Relaxed structures from a DFT study of AlHF2 adsorbed on Al-terminated Al3Ti(110)

They can include metastable forms and reference structures, such as a clean host or a free molecule. Learned potentials proposed many of the starting structures, and made any amorphous part.

A slab (Al67F2HTi18), relaxed in rev-vdW-DF2 with the first 48 atoms held:
88
Lattice="10.842 0 0 -2.7105 12.9145 0 0 0 25" pbc="T T F"
Al 1.355 2.152 6
Al 4.066 2.152 6
Al 6.776 2.152 6
Al 9.487 2.152 6
Al -1.355 6.457 6
Al 1.355 6.457 6
Al 4.066 6.457 6
Al 6.776 6.457 6
Al -1.355 10.762 6
Al 1.355 10.762 6
Al 4.066 10.762 6
Al 6.776 10.762 6
Al 0 0 7.355
Ti 2.711 0 7.355
Al 5.421 0 7.355
Ti 8.132 0 7.355
Ti 0 4.305 7.355
Al 2.71 4.305 7.355
Ti 5.421 4.305 7.355
Al 8.132 4.305 7.355
Al 0 8.61 7.355
Ti 2.711 8.61 7.355
Al 5.421 8.61 7.355
Ti 8.131 8.61 7.355
Al 1.355 2.152 8.71
Al 4.066 2.152 8.71
Al 6.776 2.152 8.71
Al 9.487 2.152 8.71
Al -1.355 6.457 8.71
Al 1.355 6.457 8.71
Al 4.066 6.457 8.71
Al 6.776 6.457 8.71
Al -1.355 10.762 8.71
Al 1.355 10.762 8.71
Al 4.066 10.762 8.71
Al 6.776 10.762 8.71
Ti 0 0 10.066
Al 2.711 0 10.066
Ti 5.421 0 10.066
Al 8.132 0 10.066
Al 0 4.305 10.066
Ti 2.71 4.305 10.066
Al 5.421 4.305 10.066
Ti 8.132 4.305 10.066
Ti 0 8.61 10.066
Al 2.711 8.61 10.066
Ti 5.421 8.61 10.066
Al 8.131 8.61 10.066
Al 4.058 2.147 11.435
Al 1.351 2.155 11.38
Al 6.771 2.153 11.388
Al 9.482 2.157 11.404
Al -1.351 6.461 11.407
Al 1.359 6.459 11.411
Al 4.067 6.454 11.413
Al 6.779 6.455 11.411
Al -1.359 10.761 11.382
Al 1.348 10.768 11.433
Al 4.061 10.76 11.387
Al 6.772 10.757 11.406
Ti 2.674 0 12.76
Ti 8.123 0.001 12.767
Ti 0.002 4.307 12.781
Ti 5.426 4.282 12.799
Ti 2.715 8.629 12.799
Ti 8.134 8.611 12.781
Al 5.408 0.001 12.913
Al 10.805 -0.001 12.911
Al 2.717 4.267 13.013
Al 8.139 4.316 12.962
Al 5.427 8.596 12.964
Al 0.007 8.652 13.01
Al 1.317 2.13 13.995
Al 6.807 2.158 14.027
Al -1.396 10.785 13.997
Al 4.097 10.755 14.026
Al 9.485 2.147 14.058
Al -1.348 6.461 14.059
Al 1.363 6.466 14.062
Al 4.065 6.452 14.067
Al 6.775 6.452 14.067
Al 6.773 10.767 14.061
Al 4.101 2.121 14.192
Al 1.391 10.796 14.189
Al 2.797 0 15.57
F 3.967 1.405 15.932
F 1.256 11.509 15.931
H 1.746 0.001 16.768

A slab (Al67F2HTi18), relaxed in rev-vdW-DF2 with the first 48 atoms held:
88
Lattice="10.842 0 0 -2.7105 12.9145 0 0 0 25" pbc="T T F"
Al 1.355 2.152 6
Al 4.066 2.152 6
Al 6.776 2.152 6
Al 9.487 2.152 6
Al -1.355 6.457 6
Al 1.355 6.457 6
Al 4.066 6.457 6
Al 6.776 6.457 6
Al -1.355 10.762 6
Al 1.355 10.762 6
Al 4.066 10.762 6
Al 6.776 10.762 6
Al 0 0 7.355
Ti 2.711 0 7.355
Al 5.421 0 7.355
Ti 8.132 0 7.355
Ti 0 4.305 7.355
Al 2.71 4.305 7.355
Ti 5.421 4.305 7.355
Al 8.132 4.305 7.355
Al 0 8.61 7.355
Ti 2.711 8.61 7.355
Al 5.421 8.61 7.355
Ti 8.131 8.61 7.355
Al 1.355 2.152 8.71
Al 4.066 2.152 8.71
Al 6.776 2.152 8.71
Al 9.487 2.152 8.71
Al -1.355 6.457 8.71
Al 1.355 6.457 8.71
Al 4.066 6.457 8.71
Al 6.776 6.457 8.71
Al -1.355 10.762 8.71
Al 1.355 10.762 8.71
Al 4.066 10.762 8.71
Al 6.776 10.762 8.71
Ti 0 0 10.066
Al 2.711 0 10.066
Ti 5.421 0 10.066
Al 8.132 0 10.066
Al 0 4.305 10.066
Ti 2.71 4.305 10.066
Al 5.421 4.305 10.066
Ti 8.132 4.305 10.066
Ti 0 8.61 10.066
Al 2.711 8.61 10.066
Ti 5.421 8.61 10.066
Al 8.131 8.61 10.066
Al 6.78 2.15 11.381
Al 9.491 2.147 11.404
Al 1.359 2.152 11.386
Al 4.071 2.158 11.433
Al 4.073 6.447 11.43
Al -1.35 6.464 11.406
Al 1.358 6.458 11.383
Al 6.784 6.458 11.382
Al -1.359 10.765 11.412
Al 1.353 10.766 11.413
Al 4.06 10.762 11.412
Al 6.772 10.759 11.41
Ti 5.458 4.301 12.747
Ti 2.703 0.022 12.799
Ti 8.128 0.001 12.782
Ti 0.009 4.305 12.77
Ti 2.703 8.597 12.793
Ti 8.13 8.609 12.781
Al 2.726 4.31 12.912
Al 8.166 4.309 12.912
Al 5.415 0.035 13.013
Al -0.006 8.625 12.965
Al 5.416 8.585 13.02
Al 8.122 12.904 12.96
Al 1.319 2.144 14.024
Al 6.801 2.186 13.998
Al 6.809 6.444 14.004
Al 1.321 6.459 14.024
Al 9.482 2.16 14.058
Al 9.485 6.453 14.061
Al -1.356 10.768 14.069
Al 1.356 10.767 14.068
Al 4.059 10.759 14.064
Al 6.768 10.765 14.064
Al 4.023 2.166 14.184
Al 4.028 6.447 14.198
Al 5.171 4.39 15.465
H 4.041 5.768 15.811
F 4.11 2.953 15.917
F 6.242 4.529 16.75

A slab (Al67F2HTi18), relaxed in rev-vdW-DF2 with the first 48 atoms held:
88
Lattice="10.842 0 0 -2.7105 12.9145 0 0 0 25" pbc="T T F"
Al 1.355 2.152 6
Al 4.066 2.152 6
Al 6.776 2.152 6
Al 9.487 2.152 6
Al -1.355 6.457 6
Al 1.355 6.457 6
Al 4.066 6.457 6
Al 6.776 6.457 6
Al -1.355 10.762 6
Al 1.355 10.762 6
Al 4.066 10.762 6
Al 6.776 10.762 6
Al 0 0 7.355
Ti 2.711 0 7.355
Al 5.421 0 7.355
Ti 8.132 0 7.355
Ti 0 4.305 7.355
Al 2.71 4.305 7.355
Ti 5.421 4.305 7.355
Al 8.132 4.305 7.355
Al 0 8.61 7.355
Ti 2.711 8.61 7.355
Al 5.421 8.61 7.355
Ti 8.131 8.61 7.355
Al 1.355 2.152 8.71
Al 4.066 2.152 8.71
Al 6.776 2.152 8.71
Al 9.487 2.152 8.71
Al -1.355 6.457 8.71
Al 1.355 6.457 8.71
Al 4.066 6.457 8.71
Al 6.776 6.457 8.71
Al -1.355 10.762 8.71
Al 1.355 10.762 8.71
Al 4.066 10.762 8.71
Al 6.776 10.762 8.71
Ti 0 0 10.066
Al 2.711 0 10.066
Ti 5.421 0 10.066
Al 8.132 0 10.066
Al 0 4.305 10.066
Ti 2.71 4.305 10.066
Al 5.421 4.305 10.066
Ti 8.132 4.305 10.066
Ti 0 8.61 10.066
Al 2.711 8.61 10.066
Ti 5.421 8.61 10.066
Al 8.131 8.61 10.066
Al 4.067 2.148 11.385
Al 6.772 2.148 11.38
Al 1.358 2.157 11.411
Al 9.485 2.161 11.409
Al -1.354 6.46 11.394
Al 1.354 6.459 11.399
Al 4.064 6.459 11.408
Al 6.777 6.459 11.406
Al -1.356 10.764 11.411
Al 1.354 10.757 11.409
Al 4.067 10.758 11.409
Al 6.776 10.763 11.408
Ti 2.717 0.007 12.781
Ti 8.123 0.001 12.771
Ti 0.001 4.304 12.771
Ti 5.421 4.303 12.768
Ti 2.712 8.602 12.789
Ti 8.131 8.609 12.789
Al 2.722 4.283 12.922
Al 8.121 4.275 12.933
Al 2.71 12.888 12.949
Al 0.005 0.054 13.02
Al 0.001 8.597 12.988
Al 5.422 8.61 12.974
Al 4.1 2.138 14.02
Al 6.739 2.141 14.018
Al 1.368 6.426 14.034
Al 9.472 6.438 14.032
Al 1.435 2.145 14.147
Al 9.402 2.115 14.144
Al 4.068 6.446 14.063
Al 6.774 6.45 14.06
Al -1.353 10.771 14.063
Al 1.35 10.764 14.065
Al 4.069 10.765 14.063
Al 6.779 10.771 14.058
Al -0.129 3.968 15.486
H 9.513 2.631 15.787
F 1.219 2.769 15.915
F -0.352 4.939 16.837

A slab (Al67F2HTi18), relaxed in rev-vdW-DF2 with the first 48 atoms held:
88
Lattice="10.842 0 0 -2.7105 12.9145 0 0 0 25" pbc="T T F"
Al 1.355 2.152 6
Al 4.066 2.152 6
Al 6.776 2.152 6
Al 9.487 2.152 6
Al -1.355 6.457 6
Al 1.355 6.457 6
Al 4.066 6.457 6
Al 6.776 6.457 6
Al -1.355 10.762 6
Al 1.355 10.762 6
Al 4.066 10.762 6
Al 6.776 10.762 6
Al 0 0 7.355
Ti 2.711 0 7.355
Al 5.421 0 7.355
Ti 8.132 0 7.355
Ti 0 4.305 7.355
Al 2.71 4.305 7.355
Ti 5.421 4.305 7.355
Al 8.132 4.305 7.355
Al 0 8.61 7.355
Ti 2.711 8.61 7.355
Al 5.421 8.61 7.355
Ti 8.131 8.61 7.355
Al 1.355 2.152 8.71
Al 4.066 2.152 8.71
Al 6.776 2.152 8.71
Al 9.487 2.152 8.71
Al -1.355 6.457 8.71
Al 1.355 6.457 8.71
Al 4.066 6.457 8.71
Al 6.776 6.457 8.71
Al -1.355 10.762 8.71
Al 1.355 10.762 8.71
Al 4.066 10.762 8.71
Al 6.776 10.762 8.71
Ti 0 0 10.066
Al 2.711 0 10.066
Ti 5.421 0 10.066
Al 8.132 0 10.066
Al 0 4.305 10.066
Ti 2.71 4.305 10.066
Al 5.421 4.305 10.066
Ti 8.132 4.305 10.066
Ti 0 8.61 10.066
Al 2.711 8.61 10.066
Ti 5.421 8.61 10.066
Al 8.131 8.61 10.066
Al 1.357 2.152 11.396
Al 4.065 2.152 11.399
Al 6.775 2.154 11.409
Al 9.488 2.154 11.407
Al -1.355 6.461 11.409
Al 1.354 6.46 11.409
Al 4.064 6.453 11.408
Al 6.778 6.454 11.409
Al -1.356 10.768 11.414
Al 1.355 10.768 11.412
Al 4.067 10.758 11.38
Al 6.775 10.759 11.382
Ti -0.001 4.307 12.791
Ti 5.421 4.299 12.79
Ti 2.716 8.617 12.777
Ti 8.124 8.618 12.777
Ti -0.001 12.904 12.797
Ti 5.42 12.912 12.768
Al 5.42 8.581 12.944
Al 2.723 12.894 12.928
Al 8.118 12.891 12.928
Al 2.71 4.295 12.987
Al 8.131 4.307 12.974
Al -0.001 8.672 13.011
Al 1.341 2.13 14.03
Al 4.078 2.131 14.033
Al 4.101 10.744 14.013
Al 6.739 10.742 14.015
Al 6.778 2.143 14.063
Al 9.483 2.145 14.062
Al -1.357 6.472 14.06
Al 1.357 6.471 14.061
Al 4.059 6.461 14.063
Al 6.778 6.462 14.065
Al -1.437 10.754 14.141
Al 1.434 10.755 14.138
Al 0.001 12.621 15.627
F -1.307 11.325 15.917
F 1.307 11.323 15.916
H 2.713 0.616 16.933

A slab (Al67F2HTi18), relaxed in rev-vdW-DF2 with the first 48 atoms held:
88
Lattice="10.842 0 0 -2.7105 12.9145 0 0 0 25" pbc="T T F"
Al 1.355 2.152 6
Al 4.066 2.152 6
Al 6.776 2.152 6
Al 9.487 2.152 6
Al -1.355 6.457 6
Al 1.355 6.457 6
Al 4.066 6.457 6
Al 6.776 6.457 6
Al -1.355 10.762 6
Al 1.355 10.762 6
Al 4.066 10.762 6
Al 6.776 10.762 6
Al 0 0 7.355
Ti 2.711 0 7.355
Al 5.421 0 7.355
Ti 8.132 0 7.355
Ti 0 4.305 7.355
Al 2.71 4.305 7.355
Ti 5.421 4.305 7.355
Al 8.132 4.305 7.355
Al 0 8.61 7.355
Ti 2.711 8.61 7.355
Al 5.421 8.61 7.355
Ti 8.131 8.61 7.355
Al 1.355 2.152 8.71
Al 4.066 2.152 8.71
Al 6.776 2.152 8.71
Al 9.487 2.152 8.71
Al -1.355 6.457 8.71
Al 1.355 6.457 8.71
Al 4.066 6.457 8.71
Al 6.776 6.457 8.71
Al -1.355 10.762 8.71
Al 1.355 10.762 8.71
Al 4.066 10.762 8.71
Al 6.776 10.762 8.71
Ti 0 0 10.066
Al 2.711 0 10.066
Ti 5.421 0 10.066
Al 8.132 0 10.066
Al 0 4.305 10.066
Ti 2.71 4.305 10.066
Al 5.421 4.305 10.066
Ti 8.132 4.305 10.066
Ti 0 8.61 10.066
Al 2.711 8.61 10.066
Ti 5.421 8.61 10.066
Al 8.131 8.61 10.066
Al 6.775 2.148 11.409
Al 9.489 2.148 11.409
Al 1.355 2.154 11.408
Al 4.065 2.154 11.411
Al 1.353 6.466 11.409
Al 4.069 6.462 11.411
Al 6.778 6.452 11.385
Al 9.483 6.453 11.38
Al -1.354 10.764 11.406
Al 1.356 10.764 11.394
Al 4.065 10.764 11.399
Al 6.775 10.764 11.409
Ti 2.71 -0.001 12.789
Ti -0.008 4.306 12.771
Ti 5.428 4.311 12.781
Ti 2.712 8.609 12.77
Ti 8.133 8.607 12.768
Ti 5.423 12.907 12.789
Al 8.132 4.278 12.95
Al -0.01 8.579 12.931
Al 5.433 8.587 12.922
Al 0.001 0 12.974
Al 2.716 4.359 13.021
Al 2.712 12.901 12.988
Al 6.811 6.442 14.02
Al 9.451 6.446 14.018
Al 1.341 10.742 14.032
Al 4.079 10.731 14.034
Al 1.358 2.162 14.058
Al 4.068 2.161 14.063
Al 6.771 2.154 14.065
Al 9.491 2.155 14.063
Al 1.272 6.421 14.145
Al 4.146 6.449 14.147
Al -1.357 10.755 14.06
Al 6.779 10.751 14.063
Al 2.586 8.273 15.486
H 1.383 6.937 15.787
F 3.932 7.074 15.915
F 2.367 9.243 16.836
